Relaxed surfaces of Pt7Co3Mn2 (P-3m1)

Miller indices refer to the conventional cell with roughly a = 5.4 Å, c = 6.6 Å. A slab's termination, or an adsorbate's site, needn't be the most stable one. Unless it was free, the lattice is the bulk crystal's, which may come from another functional.

A (0001) slab (6 Co, 4 Mn and 14 Pt atoms, net moment 31.8 μB), relaxed in r2SCAN:
24
Lattice="5.4285 0 0 -2.7142 4.7012 0 0 0 25.4978" pbc="T T F"
Mn 2.714 1.567 7.121
Pt 0 1.593 7.218
Pt -1.335 3.905 7.218
Pt 1.335 3.905 7.218
Pt 0 0 9.351
Co 2.714 0.001 9.391
Co 1.358 2.35 9.391
Co 4.071 2.35 9.391
Pt 1.364 0.787 11.555
Pt 4.065 0.787 11.555
Pt 2.714 3.126 11.555
Mn 0 3.134 11.657
Mn 2.714 1.567 13.841
Pt 0 1.575 13.942
Pt -1.35 3.914 13.942
Pt 1.35 3.914 13.942
Pt 0 0 16.147
Co -1.356 2.351 16.107
Co 1.356 2.351 16.107
Co 0 4.7 16.107
Pt 1.379 0.796 18.28
Pt 4.049 0.796 18.28
Pt 2.714 3.109 18.28
Mn 0 3.134 18.377

A (0001) slab with O added as an adsorbate (18 Co, 12 Mn, 1 O and 42 Pt atoms, net moment 96.4 μB), relaxed in r2SCAN with the first 36 atoms held:
73
Lattice="0 9.4024 0 -8.1427 4.7012 0 0 0 25.4978" pbc="T T F"
Mn -2.714 1.567 5.871
Mn -5.428 6.268 5.871
Mn 0 6.268 5.871
Pt 0 1.593 5.968
Pt -6.764 3.905 5.968
Pt -4.093 3.905 5.968
Pt -1.335 3.905 5.968
Pt -2.714 6.294 5.968
Pt -6.808 8.606 5.968
Pt -4.049 8.606 5.968
Pt -1.379 8.606 5.968
Pt -5.428 10.995 5.968
Pt 0 0 8.101
Co -4.071 2.35 8.141
Co -1.358 2.35 8.141
Co -5.428 4.702 8.141
Pt -2.714 4.701 8.101
Co 0 4.702 8.141
Co -6.785 7.051 8.141
Co -4.072 7.051 8.141
Co -1.356 7.051 8.141
Pt -5.428 9.402 8.101
Co -2.714 9.403 8.141
Co -6.786 11.753 8.141
Pt -1.364 0.787 10.305
Pt -2.714 3.126 10.305
Pt -6.779 5.489 10.305
Pt -4.078 5.489 10.305
Pt -1.35 5.489 10.305
Pt -5.428 7.828 10.305
Pt 0 7.828 10.305
Pt -6.792 10.19 10.305
Pt -4.065 10.19 10.305
Mn -5.428 3.134 10.407
Mn 0 3.134 10.407
Mn -2.714 7.835 10.407
Mn -5.43 6.277 12.596
Mn -0.005 6.273 12.589
Mn -2.72 10.969 12.593
Pt -6.774 3.918 12.682
Pt -4.074 3.906 12.686
Pt -1.347 3.917 12.687
Pt -8.141 6.276 12.685
Pt -2.723 6.278 12.684
Pt -6.788 8.62 12.696
Pt -4.061 8.618 12.698
Pt -1.365 8.617 12.683
Pt -5.435 10.972 12.703
Co -1.375 2.343 14.831
Co -5.424 4.719 14.836
Co -8.125 9.402 14.846
Co -6.787 11.745 14.843
Pt -2.714 4.72 14.878
Co -6.798 7.058 14.87
Co -4.086 7.062 14.88
Co -1.392 7.057 14.86
Pt -5.402 9.376 14.92
Co -2.714 9.4 14.878
Pt -0.01 9.39 14.876
Co -4.082 11.744 14.869
Pt -1.355 0.817 17.013
Pt -2.689 3.138 16.997
Pt -6.777 5.452 17.001
Pt -4.102 5.462 17.021
Pt -1.334 5.487 17.015
Pt -0.001 7.807 17.01
Pt -6.823 10.207 17.016
Pt -5.515 7.738 17.107
Mn -8.142 7.832 17.085
Pt -4.03 10.302 17.101
Mn -5.432 12.532 17.095
Mn -2.647 7.791 17.26
O -4.031 8.592 18.264

A (0001) slab (18 Co, 12 Mn and 42 Pt atoms, net moment 96.9 μB), relaxed in r2SCAN with the first 36 atoms held:
72
Lattice="0 9.4024 0 -8.1427 4.7012 0 0 0 25.4978" pbc="T T F"
Mn -2.714 1.567 5.871
Mn -5.428 6.268 5.871
Mn 0 6.268 5.871
Pt 0 1.593 5.968
Pt -6.764 3.905 5.968
Pt -4.093 3.905 5.968
Pt -1.335 3.905 5.968
Pt -2.714 6.294 5.968
Pt -6.808 8.606 5.968
Pt -4.049 8.606 5.968
Pt -1.379 8.606 5.968
Pt -5.428 10.995 5.968
Pt 0 0 8.101
Co -4.071 2.35 8.141
Co -1.358 2.35 8.141
Co -5.428 4.702 8.141
Pt -2.714 4.701 8.101
Co 0 4.702 8.141
Co -6.785 7.051 8.141
Co -4.072 7.051 8.141
Co -1.356 7.051 8.141
Pt -5.428 9.402 8.101
Co -2.714 9.403 8.141
Co -6.786 11.753 8.141
Pt -1.364 0.787 10.305
Pt -2.714 3.126 10.305
Pt -6.779 5.489 10.305
Pt -4.078 5.489 10.305
Pt -1.35 5.489 10.305
Pt -5.428 7.828 10.305
Pt 0 7.828 10.305
Pt -6.792 10.19 10.305
Pt -4.065 10.19 10.305
Mn -5.428 3.134 10.407
Mn 0 3.134 10.407
Mn -2.714 7.835 10.407
Mn -2.714 1.567 12.584
Mn -5.429 6.268 12.584
Mn 0 6.268 12.584
Pt -0.003 1.574 12.691
Pt -6.778 3.917 12.691
Pt -4.076 3.911 12.691
Pt -1.35 3.917 12.692
Pt -2.718 6.276 12.692
Pt -6.79 8.613 12.691
Pt -4.064 8.618 12.692
Pt -1.362 8.613 12.691
Pt -5.432 10.977 12.692
Pt 0 0 14.896
Co -1.37 2.353 14.851
Co -5.422 4.71 14.852
Pt -2.715 4.701 14.896
Co -6.782 7.04 14.852
Co -1.353 7.04 14.852
Co -4.084 7.054 14.852
Co -8.136 9.412 14.852
Pt -5.43 9.403 14.897
Co -2.708 9.412 14.852
Co -4.067 11.742 14.852
Co -6.798 11.755 14.852
Pt -1.379 0.799 17.027
Pt -2.719 3.109 17.027
Pt -6.764 5.495 17.027
Pt -4.093 5.499 17.027
Pt -1.336 5.495 17.028
Pt -5.432 7.811 17.028
Pt -0.004 7.811 17.027
Pt -6.807 10.201 17.028
Pt -4.05 10.196 17.028
Mn -5.43 3.134 17.117
Mn -0.002 3.134 17.117
Mn -2.716 7.835 17.116
